Relaxed structures: P4/mbm YB4(110) on P63/mmc Hf(10-10)

2 cells of YB4(110) on 5 of Hf(10-10), with [001] along [2-423]; the film is strained by +1.8% and −2.5% in the plane and +0.4% along its normal. The learned potential PET-MAD placed the film on the substrate, for up to three pairs of terminations. DFT then relaxed up to 6 Å on each side of the interface, with the rest of the substrate held and the rest of the film rigid, and the same atoms of each slab alone.

The strained slab of P4/mbm YB4(110) alone (96 B and 24 Y atoms), relaxed in r2SCAN+rVV10:
120
Lattice="-6.3655 5.022 0 -3.1827 -10.0441 0 0 0 26.88" pbc="T T F"
B -1.596 -2.52 6.617
B -4.778 -0.008 6.617
B -5.883 -7.589 6.772
B -9.066 -5.079 6.771
B -3.675 -4.982 6.771
B -6.857 -2.471 6.771
Y -3.188 -7.542 7.005
Y -6.372 -5.03 7.005
B -2.591 -3.652 7.062
B -0.602 -1.387 7.062
B -5.773 -1.14 7.062
B -3.784 1.124 7.062
B -2.297 -5.209 7.779
B -4.189 -3.705 7.775
B -5.48 -2.698 7.779
B -7.371 -1.194 7.775
B -0.895 0.17 7.779
B -2.187 1.177 7.776
B -4.078 2.682 7.779
B -5.37 3.688 7.776
Y -3.187 -1.264 8.498
Y -6.37 1.247 8.498
B -5.687 -7.334 8.557
B -3.871 -5.238 8.557
B -8.87 -4.823 8.557
B -7.054 -2.727 8.557
B -2.786 -3.907 8.872
B -5.968 -1.396 8.872
B -0.407 -1.132 8.872
B -3.59 1.379 8.872
B -4.779 -6.286 9.515
B -7.962 -3.775 9.515
Y -4.346 -8.921 10.344
Y -7.529 -6.41 10.344
Y -2.029 -6.162 10.343
Y -5.212 -3.652 10.343
B -2.153 -3.187 10.319
B -1.041 -1.852 10.319
B -5.336 -0.676 10.319
B -4.223 0.66 10.319
B -4.779 -6.286 11.222
B -7.962 -3.775 11.222
B -2.756 -3.877 11.782
B -5.939 -1.366 11.782
B -0.437 -1.161 11.782
B -3.62 1.35 11.782
B -5.703 -7.343 12.166
B -3.856 -5.228 12.165
B -8.885 -4.832 12.166
B -7.039 -2.717 12.165
Y -3.188 -1.263 12.155
Y -6.371 1.248 12.155
B -2.249 -5.158 12.857
B -4.126 -3.646 12.858
B -5.432 -2.647 12.857
B -7.309 -1.135 12.858
B -0.945 0.12 12.858
B -2.25 1.119 12.857
B -4.127 2.631 12.858
B -5.433 3.63 12.857
Y -3.19 -7.539 13.562
Y -6.373 -5.028 13.562
B -2.521 -3.576 13.551
B -0.675 -1.462 13.551
B -5.704 -1.065 13.551
B -3.858 1.049 13.551
B -5.94 -7.644 13.935
B -9.123 -5.133 13.935
B -3.62 -4.928 13.935
B -6.803 -2.417 13.935
B -1.597 -2.52 14.512
B -4.78 -0.009 14.512
B -5.348 -6.939 15.376
B -4.21 -5.63 15.377
B -8.531 -4.428 15.376
B -7.393 -3.119 15.377
Y -4.348 -2.637 15.377
Y -7.53 -0.126 15.377
Y -2.036 0.118 15.375
Y -5.219 2.629 15.375
B -1.598 -2.518 16.252
B -4.781 -0.007 16.252
B -5.932 -7.643 16.809
B -9.115 -5.132 16.809
B -3.624 -4.928 16.811
B -6.806 -2.417 16.811
Y -3.182 -7.542 17.219
Y -6.365 -5.031 17.219
B -2.53 -3.59 17.18
B -0.66 -1.447 17.179
B -5.713 -1.079 17.18
B -3.842 1.064 17.179
B -2.247 -5.156 17.878
B -4.141 -3.647 17.877
B -5.429 -2.645 17.878
B -7.324 -1.136 17.877
B -0.943 0.12 17.875
B -2.23 1.124 17.874
B -4.126 2.631 17.875
B -5.412 3.635 17.874
Y -3.184 -1.263 18.539
Y -6.367 1.248 18.539
B -5.686 -7.336 18.602
B -3.873 -5.233 18.605
B -8.869 -4.825 18.602
B -7.056 -2.722 18.605
B -2.791 -3.906 18.994
B -5.974 -1.395 18.994
B -0.403 -1.13 18.99
B -3.586 1.381 18.99
B -4.787 -6.28 19.557
B -7.969 -3.769 19.557
B -2.082 -3.12 20.247
B -5.265 -0.609 20.247
Y -4.393 -8.966 20.251
Y -7.575 -6.455 20.251
Y -1.99 -6.116 20.251
Y -5.172 -3.605 20.251
B -1.098 -1.912 20.257
B -4.281 0.599 20.257

The interface (96 B, 50 Hf and 24 Y atoms), relaxed in r2SCAN+rVV10:
170
Lattice="-6.3655 5.022 0 -3.1827 -10.0441 0 0 0 40.96" pbc="T T F"
Hf -6.383 -6.273 6.679
Hf -3.2 -6.273 6.679
Hf -6.383 -1.251 6.679
Hf -3.2 -1.251 6.679
Hf -6.383 3.771 6.679
Hf -7.972 -3.765 7.569
Hf -4.789 -3.765 7.569
Hf -1.606 -3.765 7.569
Hf -4.789 1.257 7.569
Hf -1.606 1.257 7.569
Hf -4.784 -6.273 9.348
Hf -7.966 -1.251 9.348
Hf -4.784 -1.251 9.348
Hf -1.601 -1.251 9.348
Hf -4.784 3.771 9.348
Hf -3.191 -8.787 10.293
Hf -6.374 -3.765 10.293
Hf -3.191 -3.765 10.293
Hf -6.374 1.257 10.293
Hf -3.191 1.257 10.293
Hf -6.365 -6.278 12.12
Hf -3.183 -6.278 12.12
Hf -6.365 -1.256 12.12
Hf -3.183 -1.256 12.12
Hf -6.365 3.767 12.12
Hf -7.957 -3.767 13.039
Hf -4.774 -3.767 13.039
Hf -1.591 -3.767 13.039
Hf -4.774 1.255 13.039
Hf -1.591 1.255 13.039
Hf -7.981 -6.226 14.841
Hf -7.944 -1.265 14.807
Hf -4.777 -6.361 14.861
Hf -4.746 -1.3 14.997
Hf -1.58 -1.186 15.039
Hf -6.342 -3.736 15.633
Hf -6.369 1.347 15.749
Hf -3.113 -3.913 15.754
Hf -3.382 1.246 15.824
Hf -3.129 -8.736 15.947
Hf -6.201 -6.171 17.363
Hf -6.619 -1.132 17.421
Hf -6.01 3.708 17.793
Hf -3.216 -6.271 18.006
Hf -4.715 -3.18 17.993
Hf -2.714 -1.097 18.25
Hf -1.874 1.427 18.29
Hf -7.514 -3.817 18.467
Hf -1.569 -3.634 18.465
Hf -4.901 0.916 18.874
B -6.104 2.608 20.293
B -4.159 -1.133 20.369
B -3.035 0.265 20.352
Y -6.408 -6.796 20.518
Y -7.098 -1.511 20.532
Y -3.229 -9.48 20.573
Y -4.064 -4.207 20.623
B -7.027 1.185 20.574
B -3.63 -6.741 21.327
B -6.918 -4.138 21.265
B -4.745 -1.853 21.826
B -2.44 0.871 21.831
B -5.633 3.378 21.798
B -1.503 -4.399 21.897
Y -1.999 -1.774 22.148
B -4.504 -7.834 22.243
B -7.718 -5.286 22.236
B -5.891 -3.195 22.241
B -2.656 -5.73 22.26
Y -5.147 0.754 22.316
B -2.919 -4.134 22.945
B -4.238 -3.133 22.94
B -1.086 0.613 22.945
B -2.948 2.141 22.93
B -4.256 3.156 22.922
B -6.154 4.623 22.942
B -6.104 -1.622 22.973
B -7.413 -0.63 22.998
Y -5.173 -5.528 23.648
Y -8.375 -3.01 23.608
B -4.494 -1.566 23.632
B -2.68 0.558 23.634
B -5.861 3.062 23.623
B -1.323 -4.08 23.673
B -4.765 -8.141 24.015
B -7.952 -5.624 24.004
B -2.432 -5.414 24.044
B -5.613 -2.909 24.016
B -3.598 -0.498 24.593
B -6.763 2.006 24.599
Y -3.169 -3.143 25.449
B -4.164 -7.444 25.463
B -3.049 -6.118 25.47
B -7.342 -4.935 25.456
B -6.221 -3.604 25.46
Y -6.355 -0.638 25.464
Y -0.83 -0.372 25.45
Y -4.007 2.148 25.453
B -3.6 -0.501 26.331
B -6.783 2.01 26.331
B -4.757 -8.138 26.909
B -7.939 -5.627 26.909
B -2.438 -5.423 26.908
B -5.62 -2.912 26.908
Y -5.189 -5.525 27.282
B -1.338 -4.071 27.293
Y -8.371 -3.014 27.282
B -4.521 -1.56 27.293
B -2.674 0.554 27.292
B -5.857 3.066 27.292
B -2.945 -4.142 27.985
B -4.25 -3.142 27.984
B -6.128 -1.631 27.985
B -7.433 -0.631 27.984
B -1.067 0.625 27.984
B -2.944 2.136 27.985
B -4.249 3.136 27.984
B -6.127 4.647 27.985
B -4.522 -7.837 28.677
B -2.676 -5.724 28.678
B -7.705 -5.326 28.677
B -5.858 -3.213 28.678
Y -2.008 -1.757 28.688
Y -5.191 0.754 28.688
B -1.575 -4.372 29.061
B -4.758 -1.861 29.061
B -2.438 0.855 29.061
B -5.621 3.366 29.061
B -3.6 -6.78 29.62
B -6.782 -4.269 29.62
Y -3.171 -9.421 30.528
Y -6.354 -6.909 30.528
Y -4.029 -4.139 30.527
Y -7.212 -1.628 30.527
B -4.157 -1.163 30.514
B -3.042 0.161 30.514
B -7.339 1.348 30.514
B -6.224 2.672 30.514
B -3.599 -6.78 31.325
B -6.781 -4.269 31.325
B -1.606 -4.397 31.942
B -4.788 -1.886 31.942
B -2.406 0.881 31.943
B -5.589 3.392 31.943
B -4.5 -7.833 32.285
B -2.694 -5.729 32.288
B -7.683 -5.322 32.285
B -5.877 -3.218 32.288
Y -2.008 -1.758 32.361
Y -5.191 0.753 32.361
B -3.002 -4.187 33.047
B -4.291 -3.178 33.046
B -6.185 -1.676 33.047
B -7.474 -0.667 33.046
B -1.007 0.672 33.045
B -2.9 2.174 33.047
B -4.19 3.183 33.045
B -6.083 4.685 33.047
Y -5.193 -5.523 33.83
B -1.421 -4.142 33.767
Y -8.376 -3.012 33.83
B -4.604 -1.631 33.767
B -2.592 0.627 33.767
B -5.775 3.138 33.767
B -4.691 -8.081 34.04
B -7.874 -5.57 34.04
B -2.5 -5.477 34.043
B -5.683 -2.966 34.043
B -3.593 -0.505 34.219
B -6.776 2.006 34.219

The strained slab of P4/mbm YB4(110) alone (96 B and 24 Y atoms), relaxed in r2SCAN+rVV10:
120
Lattice="-6.3655 5.022 0 -3.1827 -10.0441 0 0 0 26.88" pbc="T T F"
Y -3.197 -9.423 6.614
Y -6.38 -6.912 6.614
Y -4.012 -4.107 6.614
Y -7.194 -1.596 6.614
B -4.088 -1.086 6.632
B -3.119 0.111 6.631
B -7.271 1.425 6.632
B -6.302 2.622 6.631
B -3.604 -6.766 7.298
B -6.786 -4.255 7.298
B -1.628 -4.397 7.859
B -4.811 -1.886 7.859
B -2.398 0.911 7.859
B -5.581 3.422 7.859
B -4.503 -7.81 8.26
B -2.706 -5.72 8.261
B -7.686 -5.299 8.26
B -5.889 -3.209 8.261
Y -2.013 -1.743 8.325
Y -5.195 0.768 8.325
B -2.968 -4.133 8.984
B -4.268 -3.128 8.982
B -6.151 -1.622 8.984
B -7.45 -0.617 8.982
B -1.058 0.646 8.983
B -2.941 2.152 8.981
B -4.241 3.158 8.983
B -6.124 4.663 8.981
Y -5.195 -5.51 9.685
B -1.362 -4.069 9.698
Y -8.378 -2.999 9.685
B -4.544 -1.558 9.698
B -2.665 0.583 9.698
B -5.847 3.094 9.698
B -4.76 -8.132 10.068
B -7.943 -5.621 10.068
B -2.449 -5.399 10.068
B -5.632 -2.888 10.068
B -3.605 -0.487 10.627
B -6.788 2.024 10.627
B -4.158 -7.429 11.508
B -3.052 -6.1 11.508
B -7.34 -4.918 11.508
B -6.235 -3.589 11.508
Y -3.198 -3.134 11.478
Y -6.38 -0.623 11.478
Y -0.83 -0.353 11.477
Y -4.013 2.158 11.477
B -3.607 -0.486 12.368
B -6.79 2.025 12.368
B -4.764 -8.124 12.946
B -7.947 -5.613 12.946
B -2.445 -5.408 12.946
B -5.627 -2.897 12.946
Y -5.196 -5.51 13.32
B -1.345 -4.056 13.331
Y -8.378 -2.999 13.32
B -4.528 -1.545 13.331
B -2.681 0.569 13.33
B -5.864 3.08 13.33
B -2.952 -4.127 14.023
B -4.258 -3.127 14.022
B -6.135 -1.616 14.023
B -7.44 -0.616 14.022
B -1.074 0.64 14.022
B -2.951 2.151 14.023
B -4.256 3.151 14.022
B -6.134 4.662 14.023
B -4.529 -7.822 14.715
B -2.683 -5.709 14.716
B -7.712 -5.311 14.715
B -5.865 -3.198 14.716
Y -2.015 -1.742 14.726
Y -5.198 0.769 14.726
B -1.582 -4.357 15.099
B -4.765 -1.846 15.099
B -2.445 0.87 15.099
B -5.628 3.381 15.099
B -3.607 -6.765 15.658
B -6.79 -4.254 15.658
Y -3.178 -9.406 16.566
Y -6.361 -6.895 16.566
Y -4.036 -4.125 16.564
Y -7.219 -1.614 16.564
B -4.164 -1.148 16.551
B -3.049 0.176 16.551
B -7.346 1.363 16.551
B -6.231 2.687 16.551
B -3.606 -6.765 17.363
B -6.788 -4.254 17.363
B -1.613 -4.382 17.98
B -4.795 -1.871 17.98
B -2.413 0.895 17.98
B -5.596 3.406 17.98
B -4.508 -7.818 18.322
B -2.701 -5.714 18.326
B -7.69 -5.307 18.322
B -5.884 -3.203 18.326
Y -2.015 -1.743 18.399
Y -5.198 0.768 18.399
B -3.009 -4.172 19.084
B -4.298 -3.163 19.084
B -6.192 -1.661 19.084
B -7.481 -0.652 19.084
B -1.014 0.687 19.082
B -2.907 2.189 19.085
B -4.197 3.198 19.082
B -6.09 4.7 19.085
B -1.428 -4.127 19.805
B -4.611 -1.616 19.805
B -2.599 0.641 19.805
B -5.782 3.152 19.805
Y -5.2 -5.508 19.868
Y -8.383 -2.997 19.868
B -4.698 -8.066 20.078
B -7.881 -5.555 20.078
B -2.507 -5.462 20.081
B -5.69 -2.951 20.081
B -3.6 -0.49 20.257
B -6.783 2.021 20.257
